Relaxed structures: Pnma SrCaGe(001) on P63/mmc MoTe2(0001)

2 cells of SrCaGe(001) on 7 of MoTe2(0001), with [1-10] along [5-4-10]; the film is strained by +0.4% and −4.7% in the plane and +1.9% along its normal. The learned potential PET-MAD placed the film on the substrate, for up to three pairs of terminations. DFT then relaxed up to 6 Å on each side of the interface, with the rest of the substrate held and the rest of the film rigid, and the same atoms of each slab alone.

The interface (20 Ca, 20 Ge, 28 Mo, 20 Sr and 56 Te atoms), relaxed in r2SCAN+rVV10:
144
Lattice="-1.7729 9.2123 0 -7.0916 -6.1415 0 0 0 64" pbc="T T F"
Te -7.097 -2.047 7.267
Te -3.551 -2.047 7.267
Te -5.324 1.024 7.267
Te -1.778 1.024 7.267
Te -7.097 4.094 7.267
Te -3.551 4.094 7.267
Te -1.778 7.165 7.267
Mo -7.099 -4.094 9.057
Mo -5.326 -1.023 9.057
Mo -1.78 -1.023 9.057
Mo -7.099 2.048 9.057
Mo -3.553 2.048 9.057
Mo -5.326 5.119 9.057
Mo -1.78 5.119 9.057
Te -7.098 -2.047 10.851
Te -3.552 -2.047 10.851
Te -5.325 1.023 10.851
Te -1.779 1.023 10.851
Te -7.098 4.094 10.851
Te -3.552 4.094 10.851
Te -1.779 7.165 10.851
Te -7.092 -4.094 14.328
Te -5.319 -1.024 14.328
Te -1.773 -1.024 14.328
Te -7.092 2.047 14.328
Te -3.546 2.047 14.328
Te -5.319 5.118 14.328
Te -1.773 5.118 14.328
Mo -7.092 -2.047 16.124
Mo -3.546 -2.047 16.124
Mo -5.319 1.024 16.124
Mo -1.773 1.024 16.124
Mo -7.092 4.094 16.124
Mo -3.546 4.094 16.124
Mo -1.773 7.165 16.124
Te -7.092 -4.094 17.919
Te -5.319 -1.024 17.919
Te -1.773 -1.024 17.919
Te -7.092 2.047 17.919
Te -3.546 2.047 17.919
Te -5.319 5.118 17.919
Te -1.773 5.118 17.919
Te -7.092 -2.047 21.448
Te -3.546 -2.047 21.448
Te -5.319 1.024 21.448
Te -1.773 1.024 21.448
Te -7.092 4.094 21.448
Te -3.546 4.094 21.448
Te -1.773 7.165 21.448
Mo -7.092 -4.094 23.243
Mo -5.319 -1.024 23.243
Mo -1.773 -1.024 23.243
Mo -7.092 2.047 23.243
Mo -3.546 2.047 23.243
Mo -5.319 5.118 23.243
Mo -1.773 5.118 23.243
Te -7.092 -2.047 25.039
Te -3.546 -2.047 25.039
Te -5.319 1.024 25.039
Te -1.773 1.024 25.039
Te -7.092 4.094 25.039
Te -3.546 4.094 25.039
Te -1.773 7.165 25.039
Te -7.041 -4.109 28.542
Te -5.298 -1.042 28.515
Te -1.756 -1.02 28.549
Te -3.506 2.029 28.523
Te -1.733 5.089 28.53
Te -7.062 2.035 28.561
Te -5.295 5.103 28.551
Mo -7.038 -2.069 30.337
Mo -3.558 -2.046 30.333
Mo -5.258 0.981 30.321
Mo -1.727 1.053 30.343
Mo -3.503 4.057 30.319
Mo -1.765 7.123 30.324
Mo -7.069 4.089 30.364
Te -1.761 -0.995 32.09
Te -7.062 1.964 32.088
Te -5.246 5.125 32.123
Te -1.737 5.077 32.125
Te -7.063 -4.1 32.183
Te -5.291 -1.04 32.167
Te -3.519 2.042 32.155
Sr -6.675 3.719 34.826
Sr -3.099 6.653 34.906
Ca -6.26 -0.358 35.491
Ca -2.75 2.674 35.509
Ge -4.346 -2.589 35.705
Ge -0.787 0.431 35.651
Ca -6.689 -3.499 37.144
Ca -3.116 -0.424 37.152
Ge -5.113 1.872 37.328
Ge -1.573 4.929 37.336
Sr -8.348 2.031 38.054
Sr -4.827 5.099 38.074
Sr -5.736 -1 39.343
Sr -2.192 2.076 39.371
Ge -5.983 -4.289 40.008
Ge -2.437 -1.218 40.008
Ca -5.732 2.578 40.389
Ca -2.186 5.649 40.389
Ca -5.516 5.922 41.715
Ca -1.97 8.993 41.715
Ge -7.04 0.508 42.096
Ge -3.494 3.579 42.096
Sr -7.275 -2.796 42.706
Sr -3.729 0.274 42.706
Sr -6.388 3.346 44.047
Sr -2.842 6.417 44.047
Ge -4.377 -2.562 44.655
Ge -0.831 0.508 44.655
Ca -6.404 -0.219 45.035
Ca -2.858 2.852 45.035
Ca -6.618 -3.563 46.363
Ca -3.072 -0.492 46.363
Ge -5.095 1.851 46.742
Ge -1.549 4.922 46.742
Sr -8.403 2.081 47.352
Sr -4.857 5.152 47.352
Sr -5.745 -0.989 48.694
Sr -2.2 2.081 48.694
Ge -5.983 -4.289 49.301
Ge -2.437 -1.218 49.301
Ca -5.732 2.578 49.682
Ca -2.186 5.649 49.682
Ca -5.516 5.922 51.008
Ca -1.97 8.993 51.008
Ge -7.04 0.508 51.389
Ge -3.494 3.579 51.389
Sr -7.3 -2.77 52.036
Sr -3.755 0.3 52.036
Sr -6.436 3.396 53.356
Sr -2.89 6.467 53.356
Ge -4.359 -2.585 54.071
Ge -0.813 0.486 54.071
Ca -6.38 -0.25 54.28
Ca -2.834 2.821 54.28
Ca -6.749 -3.41 55.782
Ca -3.203 -0.339 55.782
Ge -5.148 1.91 55.812
Ge -1.602 4.981 55.812
Sr -8.073 1.707 56.68
Sr -4.527 4.778 56.68

The strained slab of Pnma SrCaGe(001) alone (20 Ca, 20 Ge and 20 Sr atoms), relaxed in r2SCAN+rVV10:
60
Lattice="-1.7729 9.2123 0 -7.0916 -6.1415 0 0 0 35.84" pbc="T T F"
Sr -6.694 3.7 6.953
Sr -3.146 6.768 6.957
Ge -4.301 -2.644 7.802
Ge -0.755 0.426 7.802
Ca -6.261 -0.386 7.871
Ca -2.717 2.683 7.871
Ca -6.618 -3.555 9.349
Ca -3.07 -0.485 9.351
Ge -5.091 1.839 9.557
Ge -1.546 4.912 9.555
Sr -8.34 2.017 10.261
Sr -4.796 5.087 10.261
Sr -5.7 -1.03 11.617
Sr -2.155 2.04 11.618
Ge -5.96 -4.308 12.235
Ge -2.414 -1.238 12.235
Ca -5.709 2.559 12.616
Ca -2.163 5.63 12.616
Ca -5.492 5.902 13.942
Ca -1.947 8.973 13.942
Ge -7.017 0.489 14.322
Ge -3.471 3.56 14.322
Sr -7.251 -2.816 14.932
Sr -3.705 0.255 14.932
Sr -6.365 3.327 16.273
Sr -2.819 6.398 16.273
Ge -4.354 -2.582 16.881
Ge -0.808 0.489 16.881
Ca -6.381 -0.239 17.261
Ca -2.835 2.832 17.261
Ca -6.595 -3.582 18.59
Ca -3.049 -0.512 18.59
Ge -5.072 1.832 18.969
Ge -1.526 4.902 18.969
Sr -8.38 2.062 19.578
Sr -4.834 5.133 19.578
Sr -5.722 -1.009 20.92
Sr -2.176 2.062 20.92
Ge -5.96 -4.308 21.528
Ge -2.414 -1.238 21.528
Ca -5.709 2.559 21.909
Ca -2.163 5.63 21.909
Ca -5.492 5.902 23.235
Ca -1.947 8.973 23.235
Ge -7.017 0.489 23.615
Ge -3.471 3.56 23.615
Sr -7.277 -2.79 24.263
Sr -3.731 0.281 24.263
Sr -6.413 3.377 25.583
Sr -2.867 6.447 25.583
Ge -4.336 -2.604 26.297
Ge -0.79 0.467 26.297
Ca -6.357 -0.27 26.506
Ca -2.811 2.801 26.506
Ca -6.726 -3.429 28.008
Ca -3.18 -0.358 28.008
Ge -5.125 1.891 28.038
Ge -1.579 4.962 28.038
Sr -8.05 1.688 28.906
Sr -4.504 4.758 28.906
